Relaxed structures from a DFT study of gaseous ScBr; name: scandium monobromide

They can include metastable forms and fragments. An ion may have rearranged or come apart. Learned potentials proposed many of the starting structures.

The neutral form of ScBr (1 Br and 1 Sc atoms, triplet), relaxed in ωB97X-D3(BJ):
2
pbc="F F F"
Sc 1.067 -0.238 -0.574
Br -1.067 0.238 0.574

The cation of ScBr (1 Br and 1 Sc atoms, charge +1, doublet), relaxed in ωB97X-D3(BJ):
2
pbc="F F F"
Sc 1.03 -0.204 -0.546
Br -1.03 0.204 0.546

The anion of ScBr (1 Br and 1 Sc atoms, charge -1, doublet), relaxed in ωB97X-D3(BJ):
2
pbc="F F F"
Sc 1.106 -0.238 -0.627
Br -1.106 0.238 0.627
